Relaxed structures: Ia-3 Lu2O3(110) on R-3 Ba2BiSbO6(11-20)

2 cells of Lu2O3(110) on 3 of Ba2BiSbO6(11-20), with [001] along [1-100]; the film is strained by +2.6% and +1.3% in the plane and −1.6% along its normal. The learned potential PET-MAD placed the film on the substrate, for up to three pairs of terminations. DFT then relaxed up to 6 Å on each side of the interface, with the rest of the substrate held and the rest of the film rigid, and the same atoms of each slab alone.

The interface (36 Ba, 18 Bi, 80 Lu, 228 O and 18 Sb atoms), relaxed in r2SCAN+rVV10:
380
Lattice="-6.1179 8.5416 0 -11.9255 -8.5416 0 0 0 50.4" pbc="T T F"
O -12.645 -4.245 7.459
O -6.631 -4.245 7.459
O -16.376 0.005 7.528
O -10.361 0.005 7.528
O -4.347 0.005 7.528
O -6.734 4.296 7.459
Bi -14.488 -4.268 8.312
Bi -8.474 -4.269 8.312
Bi -8.577 4.273 8.312
Ba -11.592 -6.353 8.524
Ba -11.696 2.189 8.524
Ba -5.681 2.189 8.524
Ba -11.66 -2.126 8.565
Ba -5.646 -2.126 8.565
Ba -5.749 6.415 8.565
Sb -14.912 0.03 8.737
Sb -8.898 0.03 8.737
Sb -2.883 0.03 8.737
O -14.771 2.019 8.674
O -8.757 2.019 8.674
O -2.742 2.019 8.674
O -14.747 -1.961 8.78
O -8.732 -1.961 8.78
O -8.836 6.58 8.78
O -13.054 0.059 9.353
O -7.04 0.059 9.353
O -1.025 0.059 9.353
O -13.508 -4.332 10.226
O -7.494 -4.332 10.226
O -7.597 4.21 10.226
O -10.57 -4.353 10.262
O -10.673 4.189 10.262
O -4.659 4.189 10.262
O -15.943 0.081 10.391
O -9.928 0.081 10.391
O -3.914 0.081 10.391
O -11.986 -2.234 11.395
O -5.971 -2.234 11.395
O -6.074 6.307 11.395
Ba -8.927 -6.226 11.588
Sb -11.991 -4.228 11.593
Sb -5.977 -4.228 11.593
Ba -15.004 -2.237 11.574
Ba -8.99 -2.237 11.574
Bi -17.956 0.001 11.636
Bi -11.941 0.001 11.636
Bi -5.927 0.001 11.636
Ba -9.03 2.316 11.588
Ba -3.016 2.316 11.588
Sb -6.08 4.313 11.593
Ba -9.093 6.304 11.574
O -11.999 -6.212 11.826
O -12.102 2.329 11.826
O -6.088 2.329 11.826
O -13.524 -4.083 12.87
O -7.51 -4.083 12.87
O -7.614 4.459 12.87
O -16.293 -0.217 13.115
O -10.279 -0.217 13.115
O -4.264 -0.217 13.115
O -10.72 -4.054 13.158
O -10.823 4.488 13.158
O -4.809 4.488 13.158
O -13.489 -0.188 13.403
O -7.474 -0.188 13.403
O -1.46 -0.188 13.403
O -15.04 1.977 14.365
O -9.025 1.977 14.365
O -3.011 1.977 14.365
Ba -11.96 -6.413 14.653
Bi -8.97 -4.271 14.653
Ba -11.994 -2.129 14.653
Ba -5.979 -2.129 14.653
Sb -15.036 0 14.653
Sb -9.022 0 14.653
Sb -3.007 0 14.653
Ba -12.064 2.129 14.653
Ba -6.05 2.129 14.653
Bi -9.073 4.271 14.653
Bi -3.059 4.271 14.653
Ba -6.083 6.413 14.653
O -15.033 -1.977 14.941
O -9.018 -1.977 14.941
O -3.004 -1.977 14.941
O -16.584 0.188 15.903
O -10.569 0.188 15.903
O -4.555 0.188 15.903
O -13.234 -4.488 16.148
O -7.22 -4.488 16.148
O -7.323 4.054 16.148
O -13.779 0.217 16.191
O -7.765 0.217 16.191
O -1.75 0.217 16.191
O -10.43 -4.459 16.436
O -10.533 4.083 16.436
O -4.519 4.083 16.436
O -11.981 -2.294 17.398
O -5.966 -2.294 17.398
O -6.07 6.248 17.398
Ba -8.935 -6.4 17.686
Sb -11.977 -4.271 17.686
Sb -5.963 -4.271 17.686
Ba -15.02 -2.142 17.686
Ba -9.005 -2.142 17.686
Ba -2.991 -2.142 17.686
Bi -12.029 0 17.686
Bi -6.014 0 17.686
Bi 0 0 17.686
Ba -9.038 2.142 17.686
Ba -3.024 2.142 17.686
Sb -6.066 4.271 17.686
O -11.974 -6.248 17.974
O -12.077 2.294 17.974
O -6.063 2.294 17.974
O -13.524 -4.083 18.936
O -7.51 -4.083 18.936
O -7.614 4.459 18.936
O -10.72 -4.054 19.224
O -16.293 -0.217 19.181
O -10.279 -0.217 19.181
O -4.264 -0.217 19.181
O -10.823 4.488 19.224
O -4.809 4.488 19.224
O -13.489 -0.188 19.469
O -7.474 -0.188 19.469
O -1.46 -0.188 19.469
O -15.018 1.947 20.411
O -3.044 1.999 20.368
Bi -14.976 -4.153 20.578
Ba -11.989 -2.047 20.581
O -8.972 1.91 20.572
Ba -11.897 -6.606 20.728
Bi -8.956 -4.335 20.729
Ba -5.932 -2.054 20.722
Sb -8.989 -0.072 20.745
Sb -3.004 0.016 20.717
Ba -12.028 1.948 20.672
Ba -6.16 2.173 20.664
O -14.949 -2.008 20.829
Sb -15.036 -0.021 20.76
Bi -9.119 4.3 20.838
O -9.01 -2.071 20.876
Ba -6.123 6.519 20.951
O -3.047 -1.979 21.055
O -4.584 0.252 21.892
O -13.145 -4.642 21.997
O -16.489 0.023 22.044
O -11.001 3.88 22.028
O -10.435 -0.01 22.085
O -7.491 -0.102 22.167
O -13.543 0.287 22.151
O -1.711 0.272 22.213
O -10.512 -4.706 22.502
O -5.192 4.457 22.458
O -7.596 -4.367 22.784
O -7.974 4.345 22.878
Ba -3.402 2.431 23.084
O -13.121 -2.36 23.171
O -6.511 2.193 23.349
Sb -12.014 -3.96 23.454
O -5.889 -2.36 23.58
Ba -8.682 -2.06 23.683
Sb -11.949 4.238 23.668
Bi -6.061 0.185 23.779
Bi -12.615 -0.421 23.903
Ba -9.246 1.893 23.869
Ba -3.032 -1.985 23.98
Ba -15.775 -2.412 24.113
Sb -6.399 4.042 24.082
Ba -9.023 -6.216 24.298
O -12.42 2.462 24.408
O -12.797 -5.342 24.583
O -10.918 -2.854 24.585
Bi -0.727 0.895 24.576
O -6.514 6.004 24.573
O -10.311 4.273 24.67
O -14.432 -0.34 24.918
O -7.793 0.012 24.973
O -2.752 0.782 24.958
O -4.71 3.601 25.027
O -7.456 3.758 25.845
O -10.299 -4.943 26.367
O -10.125 1.753 26.416
O -12.436 -7.158 26.534
Lu -3.644 1.987 26.536
O -7.83 -2.39 26.573
Lu -12.265 2.051 26.586
O -16.549 -2.033 26.652
Lu -9.629 3.962 26.694
Lu -12.453 -4.821 26.813
Lu -6.835 -0.504 26.825
O -5.604 1.316 26.794
O -14.4 1.683 26.834
Lu -6.702 5.839 26.806
O -8.927 6.016 26.807
Lu -9.883 -2.919 26.932
Lu -15.305 -0.342 26.914
O -14.614 -4.767 27.089
O -11.744 3.936 27.137
O -12.037 -2.811 27.18
Lu -6.76 2.569 28.108
Lu -9.646 -5.931 28.214
O -5.504 -1.528 28.21
O -2.937 0.841 28.224
O -14.404 -1.502 28.341
O -11.998 0.785 28.287
Lu -3.736 5.208 28.322
Lu -6.773 -3.34 28.364
Lu -9.782 0.92 28.397
O -5.925 4.588 28.397
O -10.051 -1.267 28.493
O -16.507 0.487 28.48
O -7.652 0.483 28.453
O -8.836 3.065 28.544
O -7.117 7.241 28.508
O -8.925 -3.928 28.624
Lu -3.289 -1.349 28.561
Lu -0.646 0.815 28.559
O -11.798 -5.601 28.684
Lu -12.254 -1.391 28.709
O -5.753 1.944 29.922
O -11.964 3.847 29.908
O -2.938 3.852 29.902
Lu -6.287 -0.305 30.006
O -14.72 1.901 30.016
Lu -15.283 -0.319 30.076
O -8.835 5.663 30.091
O -11.699 -2.91 30.188
Lu -9.498 -2.549 30.225
Lu -12.555 1.718 30.23
Lu -3.537 1.726 30.195
Lu -6.606 5.943 30.184
O -16.323 -2.274 30.256
O -7.284 -2.235 30.29
O -10.348 1.529 30.434
Lu -9.802 3.714 30.422
Lu -12.711 -4.832 30.463
O -4.154 -0.415 30.487
O -1.386 1.496 30.504
O -13.149 -0.415 30.563
Lu -6.677 -3.782 31.761
O -10.174 -1.204 31.814
O -16.227 0.387 31.825
O -7.206 0.387 31.825
Lu -3.773 4.76 31.761
O -7.27 7.337 31.814
O -8.973 -3.863 31.923
O -6.069 4.678 31.923
Lu -9.267 -6.037 31.992
Lu -12.316 -1.786 31.987
Lu -3.295 -1.786 31.987
Lu -6.363 2.505 31.992
O -11.408 -5.615 32.06
O -8.504 2.926 32.06
Lu -12.241 -7.754 32.218
O -13.558 -3.628 32.164
Lu -9.337 0.788 32.218
O -13.098 2.615 32.155
O -4.076 2.615 32.155
O -10.654 4.914 32.164
O -16.032 -2.568 33.534
O -7.01 -2.568 33.534
Lu -9.298 -2.401 33.538
O -13.312 -0.522 33.455
O -4.29 -0.522 33.455
Lu -6.394 6.141 33.538
O -10.607 1.852 33.68
O -1.585 1.852 33.68
Lu -12.479 -4.697 33.771
Lu -15.534 -0.427 33.77
Lu -6.512 -0.427 33.77
Lu -9.575 3.844 33.771
O -11.44 -2.706 33.863
O -8.536 5.836 33.863
Lu -12.75 1.548 34.004
Lu -3.728 1.548 34.004
O -15.04 1.715 34.009
O -6.018 1.715 34.009
O -17.754 -0.328 34.087
O -8.733 -0.328 34.087
Lu -12.712 -1.641 35.322
Lu -3.69 -1.641 35.322
O -11.399 -5.765 35.376
O -8.953 -3.469 35.388
O -8.495 2.776 35.376
O -6.049 5.072 35.388
O -13.547 -3.776 35.482
O -10.643 4.765 35.482
Lu -6.665 -3.356 35.551
Lu -9.734 0.932 35.555
Lu -0.712 0.932 35.555
O -13.073 3.012 35.62
O -4.051 3.012 35.62
Lu -3.761 5.185 35.551
O -14.842 -1.238 35.719
O -5.821 -1.238 35.719
O -11.876 0.351 35.728
O -2.855 0.351 35.728
Lu -9.257 -5.614 35.78
Lu -6.353 2.928 35.78
O -8.87 -0.439 37.015
O -5.966 8.103 37.015
Lu -12.271 -4.559 37.102
O -11.698 -2.353 37.101
Lu -9.367 3.982 37.102
O -8.794 6.188 37.101
O -14.783 1.381 37.24
O -5.761 1.381 37.24
Lu -9.498 -2.562 37.335
Lu -12.555 1.708 37.334
Lu -3.533 1.708 37.334
Lu -6.594 5.979 37.335
O -13.227 -6.507 37.428
O -10.323 2.035 37.428
O -7.298 -2.771 37.567
Lu -15.746 -0.566 37.565
Lu -6.724 -0.566 37.565
O -4.394 5.771 37.567
O -10.123 -4.686 37.653
O -7.219 3.856 37.653
Lu -9.724 0.473 38.906
Lu -0.703 0.473 38.906
O -13.237 3.093 38.94
O -4.215 3.093 38.94
O -13.197 -3.889 38.955
O -10.293 4.653 38.955
Lu -9.273 -6.062 39.13
Lu -12.322 -1.768 39.114
Lu -3.3 -1.768 39.114
O -12.044 0.4 39.057
O -3.022 0.4 39.057
Lu -6.369 2.479 39.13
O -14.473 -1.342 39.196
O -5.451 -1.342 39.196
Lu -15.297 -3.454 39.331
Lu -6.276 -3.454 39.331
O -10.026 -1.688 39.333
O -16.596 0.633 39.3
O -7.575 0.632 39.3
O -7.122 6.853 39.333
O -13.021 -6.804 40.618
O -10.333 -4.8 40.615
O -10.117 1.738 40.618
O -7.43 3.742 40.615
Lu -12.404 1.878 40.695
Lu -3.382 1.878 40.695
O -7.536 -2.39 40.864
O -4.633 6.151 40.864
Lu -12.525 -4.676 40.989
O -14.53 1.619 41.01
O -5.509 1.619 41.01
Lu -9.621 3.866 40.989
Lu -15.495 -0.367 41.067
Lu -6.474 -0.367 41.067
O -12.012 -2.513 41.154
O -9.109 6.028 41.154
O -14.744 -4.584 41.304
Lu -9.698 -2.693 41.305
O -11.84 3.957 41.304
Lu -6.794 5.849 41.305
Lu -9.824 -5.85 42.416
Lu -6.92 2.692 42.416
O -16.702 0.635 42.451
O -7.681 0.635 42.451
O -12.039 0.803 42.498
O -3.018 0.803 42.498
Lu -6.737 -3.301 42.568
Lu -9.754 0.956 42.574
Lu -0.732 0.956 42.574
Lu -3.834 5.24 42.568
O -14.453 -1.604 42.667
O -5.431 -1.604 42.667
O -8.673 -4.072 42.84
Lu -12.319 -1.207 42.763
O -10.171 -1.21 42.753
Lu -3.297 -1.207 42.763
O -5.769 4.469 42.84
O -7.267 7.331 42.753
O -11.922 -5.515 42.871
O -9.018 3.027 42.871

The strained slab of Ia-3 Lu2O3(110) alone (80 Lu and 120 O atoms), relaxed in r2SCAN+rVV10:
200
Lattice="-6.1179 8.5416 0 -11.9255 -8.5416 0 0 0 30.24" pbc="T T F"
O -10.341 -4.768 6.923
O -7.437 3.773 6.923
O -13.085 -6.839 6.995
O -10.181 1.702 6.995
O -7.739 -2.127 7.176
O -14.404 1.419 7.222
O -5.382 1.419 7.222
Lu -12.284 1.938 7.156
Lu -3.262 1.938 7.156
O -4.836 6.414 7.176
Lu -12.422 -4.737 7.324
Lu -15.544 -0.43 7.344
Lu -6.522 -0.43 7.344
Lu -9.518 3.805 7.324
Lu -9.749 -2.809 7.495
O -11.958 -2.639 7.522
O -11.808 3.886 7.541
O -2.786 3.886 7.541
Lu -6.845 5.732 7.495
O -9.054 5.903 7.522
Lu -9.602 -5.926 8.571
Lu -6.698 2.615 8.571
O -14.489 -1.464 8.767
O -5.468 -1.464 8.767
Lu -6.717 -3.313 8.854
O -16.572 0.514 8.855
O -7.55 0.514 8.855
O -11.995 0.815 8.853
O -2.973 0.815 8.853
Lu -9.739 0.899 8.948
Lu -0.717 0.899 8.948
Lu -3.813 5.228 8.854
O -8.847 -3.912 9.098
O -10.061 -1.257 9.077
O -5.944 4.63 9.098
O -7.157 7.284 9.077
O -11.774 -5.55 9.152
Lu -12.292 -1.38 9.177
Lu -3.27 -1.38 9.177
O -8.87 2.991 9.152
O -11.961 3.858 10.414
O -2.939 3.858 10.414
Lu -15.313 -0.269 10.543
Lu -6.292 -0.269 10.543
O -14.754 1.929 10.486
O -5.732 1.929 10.486
O -11.726 -2.893 10.672
O -8.822 5.649 10.672
Lu -9.498 -2.553 10.754
O -16.305 -2.225 10.807
O -7.284 -2.225 10.807
Lu -12.568 1.728 10.769
Lu -3.546 1.728 10.769
Lu -6.594 5.988 10.754
Lu -12.709 -4.832 10.977
O -10.373 1.515 10.987
O -1.351 1.516 10.987
Lu -9.806 3.71 10.977
O -13.201 -0.419 11.062
O -4.18 -0.419 11.062
Lu -6.685 -3.769 12.29
O -10.181 -1.191 12.342
Lu -3.781 4.773 12.29
O -7.278 7.35 12.342
O -16.235 0.399 12.353
O -7.213 0.399 12.353
Lu -9.275 -6.024 12.521
O -8.981 -3.85 12.451
Lu -12.324 -1.773 12.516
Lu -3.302 -1.773 12.516
Lu -6.371 2.518 12.521
O -6.077 4.691 12.451
O -11.416 -5.603 12.589
O -8.512 2.939 12.589
Lu -12.249 -7.741 12.746
O -13.565 -3.615 12.693
Lu -9.345 0.801 12.746
O -13.105 2.628 12.683
O -4.083 2.628 12.683
O -10.661 4.927 12.693
O -13.32 -0.509 13.984
O -4.298 -0.509 13.984
O -16.039 -2.555 14.062
O -7.017 -2.555 14.062
Lu -9.306 -2.388 14.067
Lu -6.402 6.154 14.067
O -10.614 1.865 14.209
O -1.593 1.865 14.209
Lu -12.486 -4.685 14.299
Lu -15.541 -0.414 14.299
Lu -6.52 -0.414 14.299
Lu -9.582 3.857 14.299
O -11.447 -2.693 14.391
O -8.543 5.848 14.391
Lu -12.757 1.561 14.533
Lu -3.736 1.561 14.533
O -15.047 1.728 14.537
O -6.025 1.728 14.537
O -17.762 -0.315 14.616
O -8.74 -0.315 14.616
O -11.406 -5.753 15.905
O -8.96 -3.457 15.917
Lu -12.719 -1.628 15.85
Lu -3.698 -1.628 15.85
O -8.502 2.789 15.905
O -6.056 5.085 15.917
O -13.555 -3.763 16.01
O -10.651 4.778 16.01
Lu -6.672 -3.344 16.079
Lu -9.741 0.945 16.083
Lu -0.72 0.945 16.083
O -13.081 3.025 16.148
O -4.059 3.025 16.148
Lu -3.768 5.198 16.079
O -14.85 -1.225 16.247
O -5.828 -1.225 16.247
Lu -9.264 -5.601 16.309
O -11.884 0.364 16.257
O -2.862 0.364 16.257
Lu -6.36 2.941 16.309
O -8.877 -0.426 17.543
O -5.974 8.115 17.543
Lu -12.278 -4.547 17.631
O -11.706 -2.341 17.63
Lu -9.374 3.995 17.631
O -8.802 6.201 17.63
O -14.79 1.394 17.768
O -5.768 1.394 17.768
Lu -9.505 -2.55 17.863
Lu -12.562 1.721 17.862
Lu -3.54 1.721 17.862
Lu -6.602 5.992 17.863
O -13.235 -6.494 17.957
O -10.331 2.048 17.957
O -7.306 -2.758 18.096
Lu -15.754 -0.554 18.093
Lu -6.732 -0.554 18.093
O -4.402 5.784 18.096
O -10.13 -4.673 18.182
O -7.226 3.869 18.182
Lu -9.732 0.486 19.435
Lu -0.71 0.486 19.435
O -13.204 -3.876 19.483
O -13.244 3.106 19.468
O -4.223 3.106 19.468
O -10.3 4.666 19.483
Lu -12.33 -1.755 19.642
Lu -3.308 -1.755 19.642
O -12.052 0.413 19.586
O -3.03 0.413 19.586
Lu -9.28 -6.049 19.658
O -14.48 -1.329 19.724
O -5.459 -1.329 19.724
Lu -6.377 2.492 19.658
O -16.604 0.645 19.828
O -7.582 0.645 19.828
Lu -15.305 -3.442 19.859
Lu -6.283 -3.442 19.859
O -10.033 -1.676 19.861
O -7.129 6.866 19.861
O -13.029 -6.791 21.147
O -10.341 -4.787 21.144
O -10.125 1.751 21.147
O -7.437 3.755 21.144
Lu -12.411 1.891 21.224
Lu -3.389 1.891 21.224
O -7.544 -2.378 21.393
O -4.64 6.164 21.393
Lu -12.532 -4.663 21.518
O -14.538 1.632 21.538
O -5.516 1.632 21.538
Lu -9.628 3.878 21.518
Lu -15.503 -0.354 21.595
Lu -6.481 -0.354 21.595
O -12.02 -2.5 21.683
O -9.116 6.041 21.683
O -14.751 -4.572 21.833
Lu -9.706 -2.68 21.834
O -11.847 3.97 21.833
Lu -6.802 5.861 21.834
Lu -9.832 -5.837 22.945
Lu -6.928 2.705 22.945
O -16.71 0.648 22.98
O -7.688 0.648 22.98
O -12.047 0.815 23.026
O -3.025 0.815 23.026
Lu -6.745 -3.288 23.097
Lu -9.761 0.969 23.103
Lu -0.74 0.969 23.103
Lu -3.841 5.253 23.097
O -14.46 -1.591 23.196
O -5.438 -1.591 23.196
Lu -12.326 -1.194 23.291
O -10.178 -1.197 23.281
Lu -3.305 -1.194 23.291
O -7.274 7.344 23.281
O -11.929 -5.502 23.4
O -8.681 -4.059 23.369
O -9.026 3.039 23.4
O -5.777 4.482 23.369
